Relaxed surfaces of TiSnO4 (I-4m2)

Miller indices refer to the conventional cell with roughly a = 3.9 Å, c = 10.1 Å. A slab's termination, or an adsorbate's site, needn't be the most stable one. Unless it was free, the lattice is the bulk crystal's, which may come from another functional.

A (101) slab (16 O, 4 Sn and 4 Ti atoms), relaxed in r2SCAN with the first 10 atoms held:
24
Lattice="3.8528 0 0 -1.9264 5.45 0 0 0 27.8658" pbc="T T F"
Ti 1.926 2.726 11.658
O 0 3.131 11.811
O 1.926 4.59 12.363
Sn 0 5.111 12.559
O 1.926 1.641 13.308
O 0 4.951 14.558
Ti 1.926 1.364 15.262
O 0 1.769 15.415
O 1.926 3.228 15.967
Sn 0 3.749 16.163
O 1.926 2.5 7.31
O 0 4.56 8.108
Ti 1.926 4.023 8.207
O 0 0.627 8.634
Sn 1.926 1.101 8.815
O 1.926 3.107 9.782
O 1.926 0.887 10.888
O 1.926 0.261 16.949
O 0 3.525 18.138
Ti 0 5.379 18.968
O 0 0.462 19.055
Sn 0 2.395 19.758
O 1.926 1.792 19.988
O 0 4.271 20.435

A (100) slab (24 O, 6 Sn and 6 Ti atoms), relaxed in r2SCAN with the first 12 atoms held:
36
Lattice="3.8528 0 0 0 10.1963 0 0 0 24.3321" pbc="T T F"
Ti 0 0 11.203
O 1.926 0.432 11.203
O 0 1.992 11.203
Sn 1.926 2.549 11.203
O 1.926 4.666 11.203
O 0 8.204 11.203
O 1.926 3.106 13.129
Ti 1.926 5.098 13.129
O 0 5.531 13.129
O 1.926 7.091 13.129
Sn 0 7.647 13.129
O 0 9.764 13.129
O 0 2.068 6.869
O 0 8.449 7.232
O 1.926 0.495 7.333
Sn 1.926 2.585 7.334
O 1.926 4.57 7.4
Ti 0 10.164 7.525
O 1.926 7.147 9.128
Ti 1.926 5.076 9.175
O 0 5.566 9.246
Sn 0 7.655 9.195
O 1.926 3.02 9.272
O 0 9.851 9.314
O 1.926 4.753 15.018
O 1.926 0.468 15.086
Sn 1.926 2.557 15.137
O 0 8.118 15.06
O 0 2.049 15.204
Ti 0 10.174 15.157
Ti 1.926 5.066 16.807
O 0 9.668 16.932
O 0 5.593 16.999
Sn 0 7.683 16.998
O 1.926 3.351 17.1
O 1.926 7.166 17.463

A (112) slab (20 O, 5 Sn and 5 Ti atoms), relaxed in r2SCAN:
30
Lattice="5.4487 0 0 0 5.7804 0 0 0 26.3063" pbc="T T F"
O 5.306 4.386 7.362
O 4.112 1.263 7.476
Sn 4.27 3.042 8.371
Ti 5.172 0.103 8.453
O 0.147 1.944 9.312
O 4.038 4.967 9.515
O 2.768 2.891 9.702
O 1.348 5.601 9.75
Sn 1.463 1.693 10.746
Ti 2.599 4.595 10.768
O 2.774 0.547 11.712
O 1.379 3.523 11.739
O 0.063 1.474 12.199
O 4.082 4.242 12.189
Sn 4.17 0.322 13.153
Ti 5.354 3.212 13.153
O 4.082 2.183 14.117
O 0.063 4.951 14.107
O 2.774 0.098 14.594
O 1.379 2.902 14.567
Ti 2.599 1.829 15.538
Sn 1.463 4.732 15.561
O 1.348 0.824 16.556
O 2.768 3.534 16.604
O 4.038 1.458 16.791
O 0.147 4.481 16.994
Ti 5.172 0.541 17.854
Sn 4.27 3.383 17.935
O 4.112 5.162 18.831
O 5.306 2.039 18.944

A (102) slab (28 O, 7 Sn and 7 Ti atoms), relaxed in r2SCAN with the first 18 atoms held:
42
Lattice="3.8528 0 0 0 12.7805 0 0 0 26.3987" pbc="T T F"
O 1.926 2.172 11.289
O 1.926 11.857 11.364
Sn 0 2.617 11.625
Ti 0 5.812 11.625
O 1.926 6.157 11.886
O 1.926 9.451 11.961
O 0 7.401 12.826
O 0 4.305 12.901
Sn 1.926 7.845 13.162
Ti 1.926 11.04 13.162
O 0 11.385 13.423
O 0 1.899 13.498
O 1.926 9.534 14.438
O 1.926 12.63 14.363
Sn 0 0.294 14.699
Ti 0 3.489 14.699
O 1.926 3.834 14.96
O 1.926 7.128 15.034
O 0 6.802 7.38
O 1.926 4.58 8.155
Sn 0 5.098 8.495
Ti 0 8.04 8.66
O 1.926 8.569 8.704
O 1.926 11.991 8.863
O 0 9.832 9.695
O 0 6.733 9.933
Sn 1.926 10.251 9.992
Ti 1.926 0.44 10.133
O 0 0.996 10.211
O 0 4.278 10.376
O 0 1.997 15.919
O 0 4.928 16.222
Sn 1.926 5.547 16.22
Ti 1.926 8.645 16.342
O 0 12.304 16.526
O 0 9.131 16.559
O 1.926 7.147 17.422
Ti 0 1.04 17.812
O 1.926 10.125 17.827
Sn 0 10.785 17.804
O 1.926 1.466 18
O 0 12.377 18.967
